Relaxed structures from a DFT study of one Ni atom on free-standing monolayer 1H-TaS2 with one Ta vacancy

They can include metastable forms and reference structures, such as a clean host or a free molecule. Learned potentials proposed many of the starting structures, and made any amorphous part.

A slab (NiS32Ta15, net moment 2 μB), relaxed in rev-vdW-DF2:
48
Lattice="13.3021 0 0 -6.6511 11.52 0 0 0 17" pbc="T T F"
S 3.305 1.998 6.738
S -3.246 7.655 6.722
S 6.591 7.691 6.737
S -1.584 10.536 6.722
S 6.708 1.938 6.792
S -1.675 4.812 6.846
S 1.685 4.824 6.834
S 5 4.814 6.812
S 8.345 4.774 6.792
S 0.044 7.676 6.85
S 3.334 7.68 6.834
S 1.665 10.596 6.846
S 10.097 1.872 6.928
S 0.008 1.96 6.893
S -4.998 10.587 6.945
S 4.976 10.564 6.893
Ta 3.514 0.118 8.224
Ta 8.323 8.45 8.223
Ta 5.028 2.862 8.347
Ta 6.705 5.767 8.348
Ta -1.657 8.659 8.339
Ta 6.632 0.039 8.368
Ta 1.56 2.905 8.391
Ta 8.359 2.876 8.375
Ta 0.029 5.735 8.408
Ta 3.337 5.775 8.393
Ta 9.952 5.789 8.368
Ta 1.718 8.659 8.408
Ta 4.933 8.747 8.391
Ta -1.541 2.95 8.456
Ta 3.346 11.409 8.457
S -5.331 10.778 9.019
S 3.319 1.902 9.893
S 6.66 1.943 9.93
S 5.03 4.797 9.915
S 8.316 4.814 9.93
S -3.336 7.747 9.897
S -0.005 7.704 9.923
S 6.682 7.727 9.894
S -1.708 10.568 9.898
S 1.707 4.841 9.97
S -1.688 4.873 9.967
S 3.331 7.654 9.97
S 1.605 10.577 9.967
S 9.899 1.986 10.077
Ni 11.748 0.92 10.183
S 0.099 2.266 10.278
S 4.756 10.335 10.278

A slab (NiS32Ta15, net moment 2 μB), relaxed in rev-vdW-DF2:
48
Lattice="13.3021 0 0 -6.6511 11.52 0 0 0 17" pbc="T T F"
S 4.805 10.424 6.619
S 6.666 1.914 6.837
S 5.003 4.761 6.83
S 8.355 4.753 6.787
S 3.306 7.629 6.796
S -3.271 7.668 6.796
S 6.634 7.656 6.751
S 3.261 1.931 6.925
S 10.062 1.901 6.881
S -1.667 4.793 6.885
S 1.684 4.779 6.866
S 0 7.681 6.882
S -1.695 10.532 6.859
S 1.609 10.588 6.85
S 0.005 1.889 7.008
S -5.171 10.636 7.263
Ta 6.716 5.734 8.349
Ta 4.941 8.732 8.302
Ta 6.606 0.022 8.415
Ta 5.014 2.858 8.415
Ta 8.361 2.879 8.388
Ta 0 5.723 8.433
Ta 3.334 5.776 8.38
Ta 9.928 5.757 8.396
Ta 8.316 8.383 8.362
Ta -1.68 8.649 8.426
Ta 1.719 8.661 8.387
Ta 3.434 11.39 8.367
Ta 3.465 0.101 8.491
Ta -1.526 2.887 8.457
Ta 1.552 2.976 8.522
S -5.191 10.552 9.436
S 10.023 1.864 9.927
S 5.033 4.815 9.926
S 0.023 7.703 9.946
S 3.373 7.685 9.925
S 6.609 7.66 9.915
S 1.664 10.587 9.925
S 6.712 1.927 9.972
S 8.321 4.771 9.966
S -1.692 4.863 9.982
S 1.721 4.904 10.011
S -3.321 7.669 9.992
S -1.642 10.524 10.035
S 4.94 10.506 9.974
S 3.43 1.994 10.131
Ni 1.547 0.918 10.238
S -0.025 2.369 10.381

A slab (NiS32Ta15, net moment 2 μB), relaxed in rev-vdW-DF2:
48
Lattice="13.3021 0 0 -6.6511 11.52 0 0 0 17" pbc="T T F"
S -4.692 10.389 6.689
S 3.28 1.936 7.032
S 4.967 4.812 7.021
S -3.265 7.596 6.994
S 6.614 7.711 7.032
S -1.56 10.549 6.995
S 6.64 1.921 7.06
S -1.657 4.732 7.088
S 1.655 4.785 7.103
S 8.308 4.809 7.06
S 0.053 7.649 7.099
S 3.334 7.694 7.102
S 1.725 10.588 7.088
S 9.981 1.918 7.166
S -0.004 1.773 7.26
S 5.114 10.636 7.261
Ta -4.946 8.734 8.439
Ta -3.386 11.437 8.44
Ta 4.985 2.925 8.604
Ta 3.366 5.737 8.643
Ta 6.611 5.741 8.604
Ta -3.309 5.751 8.616
Ta -1.693 8.656 8.562
Ta 0.016 11.511 8.616
Ta 9.977 0.008 8.733
Ta 1.642 2.863 8.676
Ta 8.247 2.918 8.66
Ta 11.633 2.876 8.733
Ta -0.026 5.702 8.653
Ta 1.7 8.691 8.654
Ta 4.993 8.665 8.676
Ni 12.887 0.241 8.907
S -5.128 10.64 9.938
S 3.305 1.841 10.117
S -3.379 7.729 10.104
S -0.019 7.691 10.143
S 6.71 7.737 10.117
S -1.731 10.581 10.103
S 6.594 1.911 10.19
S -1.7 4.845 10.249
S 1.661 4.811 10.216
S 4.991 4.799 10.213
S 8.293 4.853 10.189
S 3.315 7.676 10.216
S 1.606 10.569 10.248
S -0.041 1.965 10.311
S 9.906 1.961 10.256
S 4.929 10.573 10.31

A slab (NiS32Ta15, net moment 2 μB), relaxed in rev-vdW-DF2:
48
Lattice="13.3021 0 0 -6.6511 11.52 0 0 0 17" pbc="T T F"
S -3.201 7.576 6.816
S -1.509 10.504 6.814
S 6.679 1.925 6.948
S 3.274 1.979 6.881
S 8.323 4.774 6.948
S 0.057 7.648 6.936
S 6.574 7.696 6.882
S -4.844 10.477 6.856
S 9.963 1.927 7.02
S -1.632 4.759 7.015
S 1.636 4.774 7.012
S 4.973 4.809 6.994
S 3.335 7.716 7.013
S 1.714 10.554 7.015
S -0.056 1.863 7.136
S 5.009 10.636 7.135
Ta 3.578 0.04 8.285
Ta 8.405 8.402 8.288
Ta 6.638 0.003 8.519
Ta 5.017 2.83 8.505
Ta 6.709 5.76 8.505
Ta 9.967 5.77 8.519
Ta -1.618 8.615 8.462
Ta 9.916 0.049 8.624
Ta 1.666 2.884 8.584
Ta 8.274 2.903 8.555
Ta 11.566 2.908 8.624
Ta 0.001 5.813 8.57
Ta 3.31 5.769 8.553
Ta 1.618 8.613 8.57
Ta 4.987 8.635 8.585
Ni 12.682 0.358 8.717
S -5.329 10.757 8.89
S 3.31 1.818 10.032
S -3.334 7.743 10.023
S 6.73 7.743 10.033
S -1.721 10.536 10.023
S 6.63 1.915 10.103
S -1.682 4.848 10.13
S 1.646 4.784 10.132
S 4.998 4.794 10.055
S 8.307 4.82 10.103
S -0.038 7.702 10.136
S 3.331 7.702 10.133
S 1.612 10.553 10.131
S -0.059 1.983 10.171
S 9.904 1.962 10.186
S 4.904 10.58 10.172

A slab (NiS32Ta15, net moment 2 μB), relaxed in rev-vdW-DF2:
48
Lattice="13.3021 0 0 -6.6511 11.52 0 0 0 17" pbc="T T F"
S 3.301 1.906 6.935
S 6.64 1.907 6.939
S 9.984 1.911 6.937
S -1.652 4.794 6.919
S 1.635 4.807 6.93
S 4.978 4.801 6.931
S 8.317 4.808 6.942
S -3.325 7.698 6.923
S -0.001 7.677 6.91
S 3.304 7.694 6.929
S 6.647 7.702 6.938
S -1.68 10.539 6.926
S 1.668 10.544 6.92
S -0.005 1.842 7.046
S -5.064 10.599 7.044
S 5.049 10.596 7.049
Ta 3.372 0.005 8.5
Ta 9.911 0.011 8.5
Ni 13.296 0 8.501
Ta 1.699 2.916 8.499
Ta 5.006 2.895 8.499
Ta 8.281 2.892 8.499
Ta 11.596 2.923 8.499
Ta 6.641 5.73 8.5
Ta -3.31 5.775 8.5
Ta -0.025 5.792 8.5
Ta 3.321 5.757 8.499
Ta -1.63 8.61 8.5
Ta 1.621 8.633 8.501
Ta 4.971 8.582 8.501
Ta 8.329 8.591 8.501
Ta -0.006 11.499 8.499
S -0.005 1.842 9.952
S -5.064 10.6 9.958
S 5.048 10.597 9.953
S 3.301 1.906 10.063
S 6.64 1.907 10.06
S 9.985 1.911 10.061
S -1.652 4.793 10.08
S 1.635 4.805 10.069
S 4.978 4.8 10.068
S 8.317 4.807 10.057
S -3.324 7.697 10.077
S -0.001 7.677 10.09
S 3.304 7.693 10.072
S 6.647 7.701 10.065
S -1.679 10.539 10.073
S 1.668 10.544 10.079
